Relaxed structures from a DFT study of Sb on W's site in free-standing monolayer 2H-WSe2

They can include metastable forms and reference structures, such as a clean host or a free molecule. Learned potentials proposed many of the starting structures, and made any amorphous part.

A slab (SbSe72W35, charge +2, net moment 1 μB), relaxed in r2SCAN+rVV10:
108
Lattice="19.7951 0 0 -9.8975 17.143 0 0 0 19" pbc="T T F"
Se 6.61 1.911 7.832
Se 9.898 1.912 7.822
Se 13.186 1.911 7.833
Se -0.001 2.106 7.849
Se 4.958 4.776 7.829
Se 8.252 4.765 7.829
Se 11.544 4.765 7.83
Se 14.837 4.776 7.83
Se -1.669 4.86 7.799
Se 1.669 4.859 7.799
Se -3.307 7.644 7.827
Se 3.307 7.643 7.826
Se 6.602 7.619 7.822
Se 9.898 7.618 7.829
Se 13.194 7.619 7.823
Se 0 7.655 7.832
Se -4.934 10.461 7.827
Se -1.642 10.485 7.821
Se 1.643 10.485 7.821
Se 4.935 10.461 7.827
Se 8.245 10.465 7.833
Se 11.551 10.465 7.833
Se -6.522 13.268 7.795
Se -3.273 13.322 7.836
Se 0 13.332 7.822
Se 3.273 13.322 7.837
Se 6.522 13.269 7.795
Se -4.863 16.162 7.798
Se -1.629 16.192 7.828
Se 1.629 16.192 7.829
Se 4.863 16.161 7.798
Se 3.306 1.908 7.85
Se 16.49 1.907 7.853
Se 9.898 13.335 7.858
Se -8.084 16.088 7.852
Se 8.085 16.09 7.853
Sb 0.004 0.018 9.502
W 9.897 0.015 9.498
W 4.962 2.872 9.497
W 8.258 2.859 9.496
W 11.538 2.859 9.497
W 14.834 2.872 9.499
W -1.704 3.021 9.5
W 1.706 3.019 9.499
W -3.307 5.748 9.498
W 3.307 5.748 9.497
W 6.603 5.723 9.496
W 9.898 5.717 9.496
W 13.193 5.723 9.497
W 0 5.751 9.498
W -1.655 8.595 9.497
W 1.656 8.595 9.497
W 4.956 8.57 9.496
W 8.243 8.564 9.497
W 11.552 8.564 9.497
W 14.839 8.57 9.497
W -6.575 11.411 9.499
W -3.285 11.415 9.498
W 0 11.435 9.497
W 3.285 11.415 9.498
W 6.575 11.411 9.499
W 9.898 11.415 9.499
W -8.121 14.155 9.501
W 8.122 14.155 9.501
W -4.928 14.273 9.499
W -1.629 14.286 9.498
W 1.629 14.286 9.499
W 4.928 14.273 9.5
W -6.432 17.117 9.5
W -3.274 17.136 9.498
W 3.274 17.136 9.499
W 6.431 17.115 9.501
Se 3.308 1.91 11.148
Se 16.489 1.909 11.148
Se 9.898 13.333 11.143
Se 6.611 1.912 11.163
Se 9.897 1.913 11.172
Se 13.185 1.912 11.164
Se -0.001 2.108 11.152
Se 4.959 4.777 11.164
Se 8.252 4.766 11.163
Se 11.543 4.766 11.164
Se 14.837 4.777 11.166
Se -1.669 4.863 11.198
Se 1.669 4.861 11.197
Se -3.306 7.644 11.168
Se 3.307 7.643 11.167
Se 6.602 7.618 11.17
Se 9.898 7.617 11.164
Se 13.194 7.618 11.171
Se 0.001 7.656 11.162
Se -4.933 10.46 11.169
Se -1.642 10.484 11.173
Se 1.643 10.484 11.173
Se 4.934 10.46 11.168
Se 8.244 10.463 11.164
Se 11.551 10.463 11.164
Se -6.52 13.267 11.205
Se -3.272 13.321 11.161
Se 0 13.331 11.174
Se 3.272 13.321 11.161
Se 6.521 13.267 11.205
Se -8.082 16.088 11.151
Se 8.085 16.09 11.15
Se -4.862 16.162 11.201
Se -1.629 16.192 11.168
Se 1.628 16.192 11.169
Se 4.861 16.161 11.203

A slab (SbSe72W35, charge +2, net moment 3 μB), relaxed in r2SCAN+rVV10:
108
Lattice="19.7951 0 0 -9.8975 17.143 0 0 0 19" pbc="T T F"
Se 3.306 1.913 7.849
Se 6.612 1.913 7.833
Se 9.898 1.914 7.826
Se 13.184 1.913 7.832
Se 16.491 1.912 7.849
Se 0 2.098 7.844
Se 4.959 4.775 7.833
Se 8.252 4.768 7.833
Se 11.544 4.768 7.833
Se 14.836 4.775 7.833
Se -1.666 4.853 7.798
Se 1.667 4.851 7.799
Se -3.308 7.64 7.831
Se 3.308 7.639 7.831
Se 6.603 7.621 7.826
Se 9.898 7.619 7.833
Se 13.193 7.621 7.826
Se 0.001 7.651 7.838
Se -4.938 10.464 7.831
Se -1.644 10.483 7.826
Se 1.645 10.483 7.826
Se 4.939 10.464 7.831
Se 8.246 10.467 7.832
Se 11.55 10.467 7.832
Se -6.532 13.279 7.798
Se -3.275 13.324 7.837
Se 0 13.332 7.825
Se 3.275 13.323 7.837
Se 6.533 13.28 7.798
Se 9.898 13.33 7.849
Se -8.083 16.1 7.844
Se 8.085 16.101 7.844
Se -4.866 16.166 7.798
Se -1.631 16.194 7.831
Se 1.631 16.194 7.831
Se 4.866 16.166 7.798
Sb 0.002 0.004 9.5
W 9.898 0.015 9.5
W 4.966 2.871 9.5
W 8.257 2.861 9.5
W 11.539 2.861 9.5
W 14.83 2.871 9.5
W -1.71 3.015 9.5
W 1.711 3.014 9.5
W -3.303 5.74 9.5
W 0 5.741 9.5
W 3.303 5.74 9.5
W 6.603 5.726 9.5
W 9.898 5.718 9.5
W 13.193 5.726 9.5
W -1.656 8.592 9.5
W 1.656 8.592 9.5
W 4.958 8.57 9.5
W 8.243 8.568 9.5
W 11.553 8.568 9.5
W 14.837 8.57 9.5
W -6.581 11.418 9.5
W -3.288 11.419 9.5
W 0 11.433 9.5
W 3.288 11.419 9.5
W 6.582 11.419 9.5
W 9.898 11.413 9.5
W -8.145 14.16 9.5
W 8.146 14.161 9.5
W -4.929 14.278 9.5
W -1.632 14.287 9.5
W 1.632 14.287 9.5
W 4.929 14.278 9.5
W -6.435 17.123 9.5
W -3.278 17.139 9.5
W 3.278 17.139 9.5
W 6.435 17.122 9.5
Se 3.306 1.912 11.152
Se 6.612 1.913 11.168
Se 9.898 1.914 11.174
Se 13.184 1.913 11.168
Se 16.491 1.912 11.15
Se 0 2.098 11.156
Se 4.959 4.775 11.168
Se 8.252 4.768 11.168
Se 11.544 4.768 11.167
Se 14.836 4.775 11.168
Se -1.666 4.853 11.202
Se 1.667 4.851 11.202
Se -3.308 7.64 11.169
Se 3.308 7.64 11.169
Se 6.603 7.621 11.175
Se 9.898 7.619 11.167
Se 13.193 7.621 11.175
Se 0 7.651 11.163
Se -4.938 10.464 11.169
Se -1.644 10.483 11.174
Se 1.645 10.483 11.174
Se 4.939 10.464 11.169
Se 8.246 10.467 11.168
Se 11.55 10.467 11.168
Se -6.532 13.28 11.202
Se -3.275 13.324 11.162
Se 0 13.332 11.174
Se 3.276 13.324 11.162
Se 6.533 13.28 11.202
Se 9.898 13.331 11.15
Se -8.084 16.099 11.156
Se 8.085 16.101 11.155
Se -4.866 16.166 11.202
Se -1.631 16.194 11.169
Se 1.631 16.194 11.169
Se 4.866 16.166 11.202

A slab (SbSe72W35, net moment 1 μB), relaxed in r2SCAN+rVV10:
108
Lattice="19.7951 0 0 -9.8975 17.143 0 0 0 19" pbc="T T F"
Se 3.308 1.912 7.833
Se 6.604 1.907 7.837
Se 9.894 1.908 7.832
Se 13.187 1.906 7.837
Se -0.052 2.149 7.806
Se 1.66 4.828 7.824
Se 4.951 4.77 7.837
Se 8.246 4.763 7.833
Se 11.541 4.763 7.834
Se 14.836 4.772 7.835
Se -1.68 4.885 7.804
Se 3.301 7.636 7.827
Se 6.598 7.618 7.833
Se 9.893 7.617 7.834
Se 13.19 7.618 7.831
Se -3.309 7.651 7.827
Se 0.002 7.657 7.832
Se -4.928 10.456 7.827
Se -1.642 10.484 7.827
Se 1.644 10.482 7.827
Se 4.931 10.46 7.829
Se 8.242 10.471 7.837
Se 11.548 10.465 7.836
Se -6.51 13.249 7.805
Se -3.269 13.321 7.833
Se 0 13.33 7.827
Se 3.271 13.32 7.836
Se 6.526 13.279 7.804
Se -8.07 16.028 7.81
Se -4.891 16.17 7.825
Se -1.637 16.188 7.828
Se 1.625 16.188 7.83
Se 4.865 16.158 7.803
Se 16.501 1.901 7.87
Se 9.894 13.342 7.87
Se 8.134 16.126 7.886
W 3.406 0.005 9.501
W 9.891 0.002 9.5
Sb 0.235 0.145 9.502
W 4.953 2.862 9.5
W 8.25 2.861 9.5
W 11.539 2.858 9.499
W 14.835 2.865 9.5
W -1.693 3.045 9.5
W 1.705 2.953 9.501
W 3.303 5.749 9.5
W 6.601 5.718 9.499
W 9.892 5.714 9.499
W 13.188 5.719 9.499
W -3.317 5.766 9.499
W -0.011 5.764 9.5
W -1.654 8.594 9.499
W 1.655 8.591 9.499
W 4.945 8.569 9.499
W 8.243 8.568 9.499
W 11.545 8.565 9.499
W 14.842 8.572 9.499
W -6.564 11.391 9.5
W -3.285 11.417 9.5
W 0 11.432 9.499
W 3.286 11.416 9.499
W 6.567 11.408 9.5
W 9.897 11.418 9.5
W -8.111 14.159 9.501
W 8.124 14.194 9.501
W -4.915 14.256 9.5
W -1.633 14.285 9.5
W 1.63 14.284 9.5
W 4.916 14.269 9.5
W -3.271 17.133 9.5
W 3.265 17.131 9.5
W 6.454 17.085 9.5
Se 16.5 1.901 11.131
Se 9.894 13.341 11.132
Se 8.133 16.125 11.116
Se 3.309 1.913 11.169
Se 6.605 1.907 11.163
Se 9.894 1.909 11.166
Se 13.187 1.906 11.162
Se -0.053 2.15 11.195
Se 1.66 4.828 11.176
Se 4.951 4.771 11.163
Se 8.246 4.763 11.166
Se 11.541 4.763 11.164
Se 14.835 4.772 11.164
Se -1.68 4.886 11.196
Se 3.301 7.637 11.171
Se 6.598 7.618 11.166
Se 9.893 7.616 11.164
Se 13.19 7.618 11.167
Se -3.309 7.651 11.171
Se 0.002 7.657 11.166
Se -4.928 10.455 11.172
Se -1.642 10.484 11.172
Se 1.644 10.482 11.171
Se 4.931 10.46 11.17
Se 8.242 10.47 11.163
Se 11.548 10.465 11.164
Se -6.51 13.248 11.196
Se -3.268 13.32 11.166
Se 0 13.33 11.172
Se 3.271 13.32 11.164
Se 6.526 13.279 11.196
Se -8.069 16.028 11.193
Se -4.89 16.17 11.176
Se -1.636 16.187 11.172
Se 1.625 16.188 11.169
Se 4.864 16.158 11.197

A slab (SbSe72W35, charge +1, net moment 2 μB), relaxed in r2SCAN+rVV10:
108
Lattice="19.7951 0 0 -9.8975 17.143 0 0 0 19" pbc="T T F"
Se 6.61 1.91 7.836
Se 9.898 1.912 7.83
Se 13.185 1.91 7.836
Se -0.002 2.116 7.847
Se 4.957 4.774 7.836
Se 8.251 4.766 7.834
Se 11.544 4.766 7.834
Se 14.838 4.775 7.836
Se -1.67 4.867 7.803
Se 1.669 4.865 7.803
Se -3.307 7.647 7.829
Se 3.307 7.646 7.829
Se 6.602 7.619 7.83
Se 9.898 7.617 7.834
Se 13.193 7.619 7.83
Se 0 7.657 7.836
Se -4.931 10.46 7.828
Se -1.642 10.484 7.826
Se 1.643 10.484 7.826
Se 4.932 10.46 7.829
Se 8.244 10.466 7.836
Se 11.552 10.466 7.836
Se -6.521 13.267 7.804
Se -3.269 13.319 7.836
Se 0 13.329 7.826
Se 3.27 13.319 7.836
Se 6.523 13.269 7.804
Se -8.074 16.088 7.849
Se -4.855 16.16 7.802
Se -1.626 16.189 7.829
Se 1.626 16.189 7.829
Se 4.855 16.16 7.803
Se 3.302 1.909 7.857
Se 16.494 1.91 7.858
Se 9.898 13.331 7.858
Se 8.078 16.093 7.852
Sb 0.005 0.011 9.499
W 9.898 0.008 9.5
W 4.96 2.867 9.5
W 8.256 2.861 9.5
W 11.54 2.861 9.5
W 14.835 2.868 9.5
W -1.697 3.026 9.5
W 1.697 3.024 9.5
W 6.603 5.722 9.501
W 9.898 5.717 9.501
W 13.192 5.722 9.501
W -3.308 5.757 9.501
W 0 5.757 9.5
W 3.307 5.755 9.5
W -1.656 8.595 9.5
W 1.657 8.595 9.5
W 4.953 8.572 9.501
W 8.246 8.565 9.501
W 11.549 8.566 9.501
W 14.842 8.572 9.501
W -6.568 11.403 9.5
W -3.285 11.415 9.5
W 0.001 11.433 9.5
W 3.286 11.416 9.5
W 6.569 11.405 9.5
W 9.898 11.416 9.5
W -8.13 14.165 9.5
W 8.132 14.166 9.5
W -4.916 14.27 9.5
W -1.628 14.285 9.5
W 1.629 14.285 9.5
W 4.917 14.27 9.5
W -6.435 17.106 9.5
W -3.265 17.134 9.5
W 3.265 17.134 9.5
W 6.435 17.106 9.5
Se 3.301 1.909 11.143
Se 16.494 1.909 11.142
Se 9.898 13.331 11.142
Se -8.075 16.089 11.15
Se 8.079 16.093 11.148
Se 6.61 1.91 11.165
Se 9.898 1.912 11.171
Se 13.185 1.91 11.165
Se -0.002 2.116 11.153
Se 4.957 4.774 11.165
Se 8.251 4.766 11.167
Se 11.544 4.766 11.167
Se 14.839 4.775 11.165
Se -1.669 4.867 11.197
Se 1.669 4.865 11.197
Se -3.307 7.647 11.172
Se 3.307 7.646 11.172
Se 6.602 7.619 11.171
Se 9.898 7.617 11.167
Se 13.193 7.619 11.171
Se 0 7.657 11.165
Se -4.931 10.46 11.172
Se -1.642 10.484 11.174
Se 1.643 10.484 11.175
Se 4.932 10.46 11.172
Se 8.244 10.466 11.165
Se 11.552 10.466 11.165
Se -6.521 13.267 11.196
Se -3.269 13.319 11.164
Se 0 13.329 11.175
Se 3.27 13.32 11.164
Se 6.523 13.269 11.197
Se -4.855 16.16 11.198
Se -1.626 16.189 11.171
Se 1.626 16.189 11.171
Se 4.855 16.161 11.197

A slab (SbSe72W35, charge +1), relaxed in r2SCAN+rVV10:
108
Lattice="19.7951 0 0 -9.8975 17.143 0 0 0 19" pbc="T T F"
Se 3.314 1.913 7.832
Se 6.607 1.906 7.84
Se 9.893 1.908 7.833
Se 13.189 1.908 7.838
Se -0.058 2.151 7.811
Se 1.662 4.823 7.831
Se 4.954 4.769 7.84
Se 8.248 4.761 7.835
Se 11.541 4.761 7.837
Se 14.837 4.771 7.836
Se -1.68 4.893 7.8
Se 3.304 7.633 7.83
Se 6.6 7.613 7.833
Se 9.894 7.614 7.837
Se 13.192 7.616 7.831
Se -3.307 7.651 7.831
Se 0.005 7.657 7.836
Se -4.925 10.454 7.831
Se -1.638 10.483 7.828
Se 1.646 10.479 7.828
Se 4.935 10.455 7.833
Se 8.247 10.467 7.837
Se 11.55 10.462 7.836
Se -6.5 13.242 7.8
Se -3.264 13.319 7.835
Se 0.001 13.329 7.828
Se 3.272 13.317 7.839
Se 6.518 13.273 7.792
Se -8.066 16.017 7.813
Se -4.89 16.17 7.83
Se -1.635 16.187 7.83
Se 1.625 16.189 7.833
Se 4.856 16.151 7.792
Se 16.509 1.887 7.877
Se 9.889 13.351 7.876
Se 8.122 16.116 7.884
W 3.401 0.01 9.504
W 9.891 0.006 9.503
Sb 0.26 0.152 9.502
W 1.71 2.94 9.504
W 4.957 2.861 9.505
W 8.252 2.86 9.504
W 11.539 2.854 9.502
W 14.838 2.865 9.501
W -1.684 3.06 9.503
W 3.307 5.746 9.504
W 6.603 5.715 9.504
W 9.894 5.712 9.503
W 13.19 5.719 9.502
W -3.315 5.76 9.502
W -0.014 5.763 9.503
W -1.651 8.595 9.503
W 1.659 8.589 9.503
W 4.951 8.562 9.503
W 8.241 8.565 9.502
W 11.548 8.562 9.502
W 14.841 8.569 9.502
W -6.566 11.392 9.502
W -3.28 11.415 9.503
W 0.005 11.432 9.503
W 3.287 11.411 9.502
W 6.576 11.411 9.501
W 9.9 11.416 9.501
W -8.09 14.153 9.503
W -4.914 14.25 9.503
W 8.095 14.181 9.5
W -1.63 14.285 9.503
W 1.629 14.284 9.502
W 4.925 14.272 9.5
W -3.269 17.134 9.504
W 3.274 17.131 9.501
W 6.432 17.061 9.5
Se 16.508 1.886 11.126
Se 9.887 13.35 11.126
Se 8.122 16.116 11.115
Se 3.314 1.913 11.178
Se 6.608 1.906 11.169
Se 9.895 1.908 11.173
Se 13.19 1.907 11.164
Se -0.06 2.149 11.195
Se 1.661 4.824 11.178
Se 4.954 4.769 11.169
Se 8.249 4.762 11.172
Se 11.542 4.761 11.167
Se 14.836 4.77 11.167
Se -1.681 4.893 11.205
Se 3.304 7.635 11.176
Se 6.6 7.614 11.173
Se 9.894 7.614 11.167
Se 13.192 7.616 11.172
Se -3.308 7.65 11.173
Se 0.005 7.657 11.171
Se -4.926 10.454 11.173
Se -1.638 10.483 11.177
Se 1.647 10.48 11.176
Se 4.936 10.457 11.17
Se 8.247 10.468 11.164
Se 11.55 10.462 11.167
Se -6.501 13.241 11.205
Se -3.264 13.319 11.17
Se 0.002 13.329 11.177
Se 3.273 13.318 11.163
Se 6.518 13.273 11.208
Se -8.068 16.016 11.193
Se -4.889 16.169 11.178
Se -1.634 16.187 11.176
Se 1.626 16.189 11.17
Se 4.857 16.151 11.208

A slab (SbSe72W35, charge +1, net moment 4 μB), relaxed in r2SCAN+rVV10:
108
Lattice="19.7951 0 0 -9.8975 17.143 0 0 0 19" pbc="T T F"
Se 6.606 1.908 7.836
Se 9.897 1.909 7.83
Se 13.189 1.909 7.833
Se 0 2.11 7.793
Se -1.663 4.841 7.809
Se 1.664 4.839 7.811
Se 4.956 4.767 7.837
Se 8.25 4.763 7.837
Se 11.545 4.764 7.836
Se 14.84 4.769 7.835
Se -3.305 7.636 7.834
Se 0.001 7.647 7.837
Se 3.306 7.634 7.835
Se 6.602 7.616 7.832
Se 9.898 7.616 7.836
Se 13.194 7.617 7.83
Se -4.938 10.463 7.833
Se -1.644 10.479 7.829
Se 1.646 10.478 7.829
Se 4.939 10.461 7.833
Se 8.247 10.467 7.833
Se 11.549 10.467 7.834
Se -6.538 13.283 7.807
Se -3.275 13.319 7.835
Se 0 13.328 7.829
Se 3.275 13.319 7.834
Se 6.539 13.281 7.806
Se -8.07 16.089 7.79
Se 8.074 16.09 7.79
Se -4.875 16.164 7.808
Se -1.633 16.189 7.833
Se 1.632 16.189 7.832
Se 4.874 16.165 7.806
Se 3.297 1.903 7.855
Se 16.5 1.904 7.853
Se 9.898 13.336 7.851
Sb 0.005 -0.001 9.501
W 9.897 0.008 9.501
W 4.962 2.864 9.504
W 8.253 2.857 9.502
W 11.542 2.857 9.501
W 14.834 2.865 9.501
W -1.693 2.993 9.501
W 1.694 2.991 9.503
W -3.305 5.738 9.502
W 0 5.745 9.503
W 3.305 5.736 9.504
W 6.601 5.719 9.504
W 9.897 5.714 9.502
W 13.194 5.72 9.501
W -1.653 8.587 9.503
W 1.654 8.586 9.503
W 4.956 8.567 9.503
W 8.245 8.567 9.502
W 11.551 8.567 9.501
W 14.84 8.568 9.502
W -6.582 11.413 9.501
W -3.288 11.418 9.501
W 0.001 11.429 9.501
W 3.289 11.418 9.501
W 6.583 11.412 9.5
W 9.898 11.413 9.5
W -8.152 14.181 9.5
W 8.154 14.18 9.498
W -4.923 14.271 9.501
W -1.635 14.282 9.501
W 1.636 14.283 9.5
W 4.923 14.271 9.498
W -6.46 17.114 9.502
W -3.277 17.137 9.502
W 3.277 17.138 9.5
W 6.46 17.114 9.498
Se 16.5 1.902 11.147
Se 9.897 13.337 11.147
Se 3.296 1.902 11.151
Se 6.607 1.907 11.17
Se 9.898 1.909 11.172
Se 13.189 1.908 11.167
Se -0.001 2.107 11.21
Se -1.664 4.84 11.195
Se 1.664 4.838 11.196
Se 4.956 4.767 11.171
Se 8.251 4.763 11.169
Se 11.545 4.763 11.167
Se 14.84 4.768 11.168
Se -3.306 7.636 11.171
Se 0.001 7.648 11.169
Se 3.307 7.635 11.172
Se 6.603 7.617 11.174
Se 9.898 7.617 11.168
Se 13.193 7.618 11.173
Se -4.939 10.463 11.169
Se -1.645 10.48 11.174
Se 1.646 10.48 11.174
Se 4.939 10.464 11.169
Se 8.247 10.469 11.168
Se 11.549 10.468 11.167
Se -6.539 13.283 11.194
Se -3.275 13.32 11.167
Se 0.001 13.329 11.173
Se 3.276 13.32 11.166
Se 6.539 13.283 11.191
Se -8.072 16.089 11.21
Se 8.074 16.089 11.206
Se -4.875 16.164 11.195
Se -1.632 16.189 11.17
Se 1.633 16.189 11.168
Se 4.876 16.164 11.191

A slab (SbSe72W35, charge +1), relaxed in HSE06:
108
Lattice="19.7233 0 0 -9.8616 17.0809 0 0 0 19" pbc="T T F"
Se 3.307 1.909 7.831
Se 6.586 1.899 7.84
Se 9.859 1.902 7.834
Se 13.141 1.901 7.84
Se -0.056 2.146 7.817
Se 8.219 4.745 7.835
Se 11.5 4.744 7.839
Se 1.657 4.808 7.83
Se 4.937 4.754 7.84
Se 14.782 4.755 7.837
Se -1.675 4.879 7.801
Se -3.295 7.624 7.832
Se 0.006 7.63 7.836
Se 3.292 7.607 7.83
Se 6.576 7.587 7.834
Se 9.859 7.587 7.839
Se 13.144 7.589 7.833
Se -4.906 10.416 7.832
Se -1.632 10.445 7.829
Se 1.64 10.442 7.83
Se 4.917 10.417 7.835
Se 8.217 10.43 7.84
Se 11.509 10.425 7.837
Se -6.474 13.191 7.802
Se 6.49 13.223 7.794
Se -3.251 13.271 7.836
Se 0.001 13.28 7.83
Se 3.258 13.268 7.841
Se -8.031 15.96 7.816
Se -4.869 16.112 7.83
Se -1.628 16.128 7.83
Se 1.618 16.13 7.835
Se 4.834 16.09 7.794
Se 16.447 1.881 7.882
Se 9.853 13.303 7.882
Se 8.082 16.054 7.889
W 3.393 0.014 9.5
W 9.855 0.006 9.5
Sb 0.248 0.143 9.5
W 11.497 2.844 9.5
W 1.709 2.931 9.5
W 4.941 2.853 9.5
W 8.223 2.851 9.5
W 14.781 2.857 9.5
W -1.672 3.053 9.5
W -3.304 5.742 9.5
W -0.014 5.744 9.5
W 3.295 5.727 9.5
W 6.581 5.696 9.5
W 9.858 5.692 9.5
W 13.143 5.698 9.5
W 4.932 8.532 9.5
W 8.212 8.535 9.5
W 11.506 8.533 9.5
W 14.788 8.538 9.5
W -1.644 8.564 9.5
W 1.653 8.558 9.5
W -6.541 11.348 9.5
W -3.267 11.375 9.5
W 0.004 11.39 9.5
W 3.275 11.37 9.5
W 6.55 11.37 9.5
W 9.865 11.373 9.5
W -8.054 14.108 9.5
W 8.058 14.126 9.5
W -4.894 14.197 9.5
W -1.623 14.233 9.5
W 1.623 14.232 9.5
W 4.903 14.218 9.5
W 6.4 16.996 9.5
W -3.254 17.07 9.5
W 3.26 17.069 9.5
Se 16.447 1.881 11.118
Se 9.853 13.303 11.118
Se 8.082 16.054 11.111
Se 3.307 1.909 11.169
Se 6.586 1.899 11.161
Se 9.859 1.902 11.167
Se 13.141 1.901 11.16
Se -0.056 2.146 11.183
Se 8.219 4.745 11.165
Se 11.5 4.744 11.162
Se 1.656 4.808 11.17
Se 4.937 4.754 11.161
Se 14.782 4.755 11.163
Se -1.675 4.879 11.199
Se -3.295 7.624 11.168
Se 0.006 7.63 11.165
Se 3.292 7.607 11.17
Se 6.576 7.587 11.167
Se 9.859 7.587 11.162
Se 13.144 7.589 11.167
Se -4.906 10.416 11.168
Se -1.632 10.445 11.171
Se 1.64 10.442 11.171
Se 4.917 10.417 11.165
Se 8.217 10.43 11.16
Se 11.509 10.425 11.163
Se -6.474 13.191 11.199
Se 6.49 13.223 11.206
Se -3.251 13.271 11.165
Se 0.001 13.28 11.171
Se 3.258 13.268 11.16
Se -8.031 15.959 11.184
Se -4.869 16.112 11.17
Se -1.628 16.128 11.17
Se 1.619 16.13 11.165
Se 4.834 16.09 11.206

A slab (SbSe72W35, charge +1, net moment 4 μB), relaxed in HSE06:
108
Lattice="19.7233 0 0 -9.8616 17.0809 0 0 0 19" pbc="T T F"
Se 6.584 1.9 7.838
Se 9.861 1.901 7.833
Se 13.139 1.901 7.837
Se 0 2.101 7.797
Se 8.22 4.745 7.839
Se 11.503 4.746 7.839
Se -1.657 4.821 7.811
Se 1.659 4.82 7.812
Se 4.938 4.751 7.839
Se 14.786 4.752 7.837
Se -3.293 7.607 7.836
Se 0.001 7.617 7.84
Se 3.295 7.606 7.837
Se 6.578 7.588 7.834
Se 9.862 7.588 7.839
Se 13.146 7.59 7.833
Se -4.92 10.424 7.835
Se -1.638 10.44 7.832
Se 1.64 10.44 7.833
Se 4.921 10.423 7.836
Se 8.216 10.428 7.837
Se 11.508 10.428 7.837
Se -6.515 13.234 7.81
Se 6.516 13.234 7.809
Se -3.264 13.271 7.839
Se 0.001 13.279 7.832
Se 3.265 13.271 7.838
Se -8.04 16.03 7.796
Se 8.043 16.03 7.795
Se -4.857 16.106 7.81
Se -1.626 16.129 7.835
Se 1.627 16.13 7.835
Se 4.858 16.106 7.809
Se 3.287 1.897 7.859
Se 16.437 1.898 7.857
Se 9.863 13.285 7.857
Sb 0.003 -0.001 9.501
W 9.862 0.006 9.5
W 8.224 2.846 9.502
W 11.499 2.846 9.5
W 4.947 2.855 9.502
W 14.777 2.856 9.5
W -1.688 2.983 9.5
W 1.688 2.982 9.501
W -3.291 5.717 9.501
W 0.001 5.72 9.501
W 3.292 5.715 9.502
W 6.577 5.698 9.502
W 9.862 5.693 9.501
W 13.147 5.699 9.501
W 4.938 8.536 9.501
W 8.215 8.535 9.501
W 11.509 8.535 9.501
W 14.787 8.537 9.501
W -1.647 8.554 9.501
W 1.649 8.554 9.501
W -6.556 11.372 9.5
W -3.276 11.376 9.5
W 0.001 11.387 9.501
W 3.278 11.376 9.5
W 6.558 11.371 9.5
W 9.862 11.369 9.5
W -8.121 14.127 9.5
W 8.123 14.127 9.499
W -4.906 14.22 9.5
W -1.628 14.23 9.5
W 1.63 14.231 9.5
W 4.908 14.22 9.499
W -6.433 17.05 9.501
W -3.264 17.072 9.501
W 3.265 17.073 9.499
W 6.435 17.051 9.499
Se 3.286 1.896 11.144
Se 16.437 1.897 11.142
Se 9.862 13.286 11.142
Se 6.584 1.899 11.165
Se 9.862 1.901 11.168
Se 13.14 1.9 11.163
Se 0 2.1 11.205
Se 8.221 4.745 11.164
Se 11.504 4.746 11.163
Se -1.658 4.82 11.191
Se 1.658 4.819 11.192
Se 4.938 4.75 11.165
Se 14.786 4.751 11.164
Se -3.293 7.607 11.166
Se 0.001 7.617 11.163
Se 3.295 7.607 11.167
Se 6.578 7.589 11.169
Se 9.862 7.589 11.163
Se 13.146 7.59 11.168
Se -4.92 10.425 11.165
Se -1.638 10.44 11.169
Se 1.641 10.441 11.169
Se 4.922 10.425 11.166
Se 8.216 10.429 11.164
Se 11.508 10.429 11.164
Se -6.515 13.235 11.191
Se 6.517 13.235 11.189
Se -3.264 13.271 11.162
Se 0.001 13.28 11.168
Se 3.266 13.272 11.161
Se -8.042 16.03 11.205
Se 8.043 16.03 11.203
Se -4.857 16.105 11.191
Se -1.626 16.129 11.166
Se 1.628 16.129 11.165
Se 4.859 16.106 11.189
